Computed properties of GeBiSe3 (P-31m)

GeBiSe3 was derived from SiBiTe3 (P-31m; itself a constructed crystal) by replacing Te by Se, then replacing Si by Ge.

r2SCAN+D3(BJ): meta-GGA DFT (our DFT code), gave the structure
HSE06+D3(BJ): hybrid DFT (our DFT code), relaxed for itself
rVV10: plane-wave DFT (our DFT code), relaxed for itself

Computing times, on virtual CPUs of a shared AMD EPYC server
Method | k-points | One run
r2SCAN+D3(BJ) (our DFT code) | 5×5×4 | 52 s on 1 CPU
rVV10 (our DFT code) | 5×5×4 | 36 s on 1 CPU
r2SCAN+rVV10 (VASP) | 5×5×4 | not given
DSH (our DFT code) | 3×3×2 | 77 s on 1 CPU
HSE06+D3(BJ) (our DFT code) | 3×3×3 | 39 s on 2 CPUs
One run is the wall time to compute the 10-atom cell from scratch, at fixed geometry with those k-points, plus any analysis of its bands, orbitals and charges, which differs between methods. One run of DSH (our DFT code) leaves out the run for its permittivity. Semilocal runs correct the energies, forces and stresses of HSE06+D3(BJ) (our DFT code) for a coarse k-mesh, and a single run's time leaves them out.

Spin-orbit coupling is left out of the properties listed below, though the crystal holds Bi. HSE06+D3(BJ) (our DFT code): In tests on layered crystals, this functional made a layer's own lattice about 1% too small, and put the layers about 3% too close. The HSE06+D3(BJ) k-mesh is coarse, which can put its gap about 0.05 eV off.

Band gap (eV): r2SCAN+D3(BJ) gives 0.66, HSE06+D3(BJ) gives 0.71, rVV10 gives 0.00
Formation energy (eV/atom): r2SCAN+D3(BJ) gives −0.379, HSE06+D3(BJ) gives −0.359, rVV10 gives −0.311
Volume per atom (Å³): r2SCAN+D3(BJ) gives 27.99, HSE06+D3(BJ) gives 26.34, rVV10 gives 28.80
Bulk modulus (GPa): HSE06+D3(BJ) gives 33, rVV10 gives 29
Harmonic-mean electron mass (m_e): r2SCAN+D3(BJ) gives 0.147, HSE06+D3(BJ) gives 0.132
Harmonic-mean hole mass (m_e): r2SCAN+D3(BJ) gives 0.42, HSE06+D3(BJ) gives 0.26

In r2SCAN+D3(BJ) the gap is direct; the valence edge is mainly Se p; the conduction edge is mainly Bi p and Se p. The hybrid DSH in our DFT code disagrees on the band gap, giving 1.01 eV.

At 0 K, r2SCAN+D3(BJ) finds no imaginary vibration at the zone centre.

Trigonal, P-31m (No. 162), with a = 6.864 Å, c = 6.861 Å
Ge 2e (0, 0, 0.173)
Se 6k (0, 0.3298, 0.275)
Bi 2c (1/3, 2/3, 0)

Bi has 6 Se at 2.98 Å.